Relaxed structures from a DFT study of RuCp2 adsorbed on bare Cu2O(111)

They can include metastable forms and reference structures, such as a clean host or a free molecule. Learned potentials proposed many of the starting structures, and made any amorphous part.

A slab (C10Cu64H10O32Ru), relaxed in r2SCAN+rVV10 with the first 48 atoms held:
117
Lattice="11.9648 0 0 -5.9824 10.3618 0 0 0 30" pbc="T T F"
O 3.5 1.739 5
O 9.482 1.739 5
O 0.509 6.92 5
O 6.491 6.92 5
Cu -1.04 2.603 5.627
Cu 4.942 2.603 5.627
Cu -4.031 7.784 5.627
Cu 1.951 7.784 5.627
Cu 3.378 0.077 5.687
Cu 9.361 0.077 5.687
Cu 2.124 2.662 5.716
Cu 8.107 2.662 5.716
Cu 0.387 5.258 5.687
Cu 6.369 5.258 5.687
Cu -0.867 7.843 5.716
Cu 5.116 7.843 5.716
O 0.505 3.472 6.111
O 6.487 3.472 6.111
O -2.486 8.653 6.111
O 3.496 8.653 6.111
Cu -2.011 4.684 6.224
Cu 3.971 4.684 6.224
Cu -5.002 9.865 6.224
Cu 0.98 9.865 6.224
O -0.15 0.395 7.472
O 5.833 0.395 7.472
O -3.141 5.576 7.472
O 2.841 5.576 7.472
Cu 0.05 3.676 7.914
Cu 6.032 3.676 7.914
Cu -2.941 8.857 7.914
Cu 3.041 8.857 7.914
Cu 1.334 1.229 8.211
Cu 4.325 1.218 8.158
Cu 7.316 1.229 8.211
Cu 10.307 1.218 8.158
Cu -1.658 6.41 8.211
Cu 1.334 6.399 8.158
Cu 4.325 6.41 8.211
Cu 7.316 6.399 8.158
Cu 2.772 3.872 8.253
Cu 8.754 3.872 8.253
Cu -0.219 9.053 8.253
Cu 5.763 9.053 8.253
O 2.842 2.11 8.836
O 8.824 2.11 8.836
O -0.149 7.291 8.836
O 5.833 7.291 8.836
O -0.314 3.567 9.737
O 5.764 3.898 9.748
O -3.28 9.11 9.73
O 2.889 8.962 9.768
Cu 1.358 9.902 10.248
Cu -1.717 4.659 10.277
Cu 4.175 4.681 10.301
Cu -1.741 9.973 10.313
Cu 5.811 2.169 10.416
Cu 1.162 4.472 10.398
Cu 7.271 4.791 10.355
Cu 2.753 7.206 10.368
Cu -3.206 7.382 10.407
Cu -0.259 1.884 10.556
Cu -0.248 6.966 10.645
Cu 4.366 9.751 10.62
Cu -4.748 9.886 10.589
Cu 8.722 1.826 10.656
Cu 2.91 2.124 10.658
Cu 5.915 7.31 10.674
O 5.809 0.4 10.931
O 2.604 5.456 10.985
O -3.163 5.63 10.981
O 11.751 0.267 11.489
Cu -0.008 9.439 12.272
Cu 8.956 4.405 12.416
O 8.551 1.423 12.47
O 3.021 2.15 12.492
O -0.361 6.524 12.451
O 5.997 7.29 12.526
Cu 3.584 5.372 12.61
Cu 3.055 0.289 12.699
Cu 1.268 2.684 12.798
Cu 4.214 7.736 12.782
Cu -1.648 7.778 12.811
Cu -4.403 8.238 12.812
Cu 2.432 9.955 12.778
Cu 10.1 2.35 12.885
Cu 7.287 2.696 12.875
Cu 4.553 3.103 12.872
Cu -0.486 4.743 12.868
Cu 6.006 5.49 12.935
Cu 1.168 7.437 12.911
Cu 0.593 0.287 13.384
O -2.848 8.971 13.386
O -0.347 3.078 13.533
O 2.635 8.288 13.474
O 6.06 3.809 13.577
H 4.694 10.024 13.7
H 2.782 1.789 14.689
C 4.969 10.043 14.76
H 5.785 7.976 15.109
H 10.108 1.648 15.441
C 5.401 8.898 15.521
C 2.5 1.375 15.643
H -2.628 9.673 15.564
C 10.493 0.672 15.696
C 2.838 0.073 16.128
Ru 0.641 0.268 16.149
H 1.389 3.073 16.575
C 1.785 2.072 16.655
C 5.189 9.179 16.896
C 10.618 0.131 17.003
C -3.64 10.335 17.459
H 5.415 8.516 17.717
C 1.689 1.205 17.785
H 10.355 0.635 17.921
H -3.552 9.475 18.105
H 1.199 1.434 18.719

A slab (C10Cu64H10O32Ru), relaxed in r2SCAN+rVV10 with the first 48 atoms held:
117
Lattice="11.9648 0 0 -5.9824 10.3618 0 0 0 30" pbc="T T F"
O 3.5 1.739 5
O 9.482 1.739 5
O 0.509 6.92 5
O 6.491 6.92 5
Cu -1.04 2.603 5.627
Cu 4.942 2.603 5.627
Cu -4.031 7.784 5.627
Cu 1.951 7.784 5.627
Cu 3.378 0.077 5.687
Cu 9.361 0.077 5.687
Cu 2.124 2.662 5.716
Cu 8.107 2.662 5.716
Cu 0.387 5.258 5.687
Cu 6.369 5.258 5.687
Cu -0.867 7.843 5.716
Cu 5.116 7.843 5.716
O 0.505 3.472 6.111
O 6.487 3.472 6.111
O -2.486 8.653 6.111
O 3.496 8.653 6.111
Cu -2.011 4.684 6.224
Cu 3.971 4.684 6.224
Cu -5.002 9.865 6.224
Cu 0.98 9.865 6.224
O -0.15 0.395 7.472
O 5.833 0.395 7.472
O -3.141 5.576 7.472
O 2.841 5.576 7.472
Cu 0.05 3.676 7.914
Cu 6.032 3.676 7.914
Cu -2.941 8.857 7.914
Cu 3.041 8.857 7.914
Cu 1.334 1.229 8.211
Cu 4.325 1.218 8.158
Cu 7.316 1.229 8.211
Cu 10.307 1.218 8.158
Cu -1.658 6.41 8.211
Cu 1.334 6.399 8.158
Cu 4.325 6.41 8.211
Cu 7.316 6.399 8.158
Cu 2.772 3.872 8.253
Cu 8.754 3.872 8.253
Cu -0.219 9.053 8.253
Cu 5.763 9.053 8.253
O 2.842 2.11 8.836
O 8.824 2.11 8.836
O -0.149 7.291 8.836
O 5.833 7.291 8.836
O -0.288 3.71 9.739
O 5.827 3.95 9.742
O 2.713 8.898 9.741
O -3.154 9.133 9.74
Cu 4.218 4.678 10.308
Cu -1.712 4.755 10.307
Cu -4.755 9.868 10.328
Cu 1.284 9.94 10.303
Cu -0.306 1.981 10.409
Cu 1.212 4.534 10.445
Cu 7.321 4.842 10.394
Cu 2.685 7.163 10.4
Cu -1.657 10.021 10.385
Cu 5.87 2.244 10.455
Cu -3.105 7.429 10.462
Cu 4.211 9.72 10.459
Cu 8.787 1.871 10.666
Cu 3.008 2.207 10.669
Cu -0.174 7.036 10.663
Cu 6.002 7.383 10.665
O 11.66 0.265 11.104
O 5.826 0.512 11.065
O 2.683 5.438 11.078
O -3.142 5.695 11.072
O 8.739 1.587 12.506
O 3.213 2.356 12.512
Cu 9.178 4.553 12.539
Cu 3.873 5.69 12.532
O -0.207 6.735 12.501
O 6.228 7.537 12.494
Cu 0.213 9.727 12.528
Cu 0.859 0.456 12.592
Cu 3.252 0.552 12.923
Cu 10.307 2.463 12.945
Cu 1.461 2.8 12.888
Cu 7.468 2.868 12.897
Cu 4.74 3.332 12.888
Cu -0.3 4.929 12.879
Cu 6.237 5.741 12.949
Cu 1.351 7.642 12.926
Cu -1.471 8.026 12.872
Cu 4.481 8.01 12.892
Cu -4.2 8.495 12.894
Cu 2.686 10.137 12.864
O -0.155 3.252 13.546
O 2.841 8.459 13.517
O -2.651 9.218 13.519
O 6.267 4.04 13.555
C 5.426 8.929 15.648
C -5.108 8.982 15.64
H 4.754 9.773 15.589
H -4.498 9.872 15.584
H -3.576 7.351 15.749
C 5.035 7.555 15.748
C 7.349 7.639 15.734
C 6.223 6.757 15.799
H 4.019 7.193 15.772
H 6.262 5.679 15.864
Ru 6.184 8.101 17.513
C -5.077 9.222 19.244
H -4.458 10.104 19.18
H 4.81 10.057 19.193
C 5.042 7.835 19.349
C 7.353 7.875 19.337
C 5.459 9.197 19.25
C 6.212 7.017 19.402
H 4.021 7.485 19.38
H -3.579 7.56 19.356
H 6.231 5.941 19.48
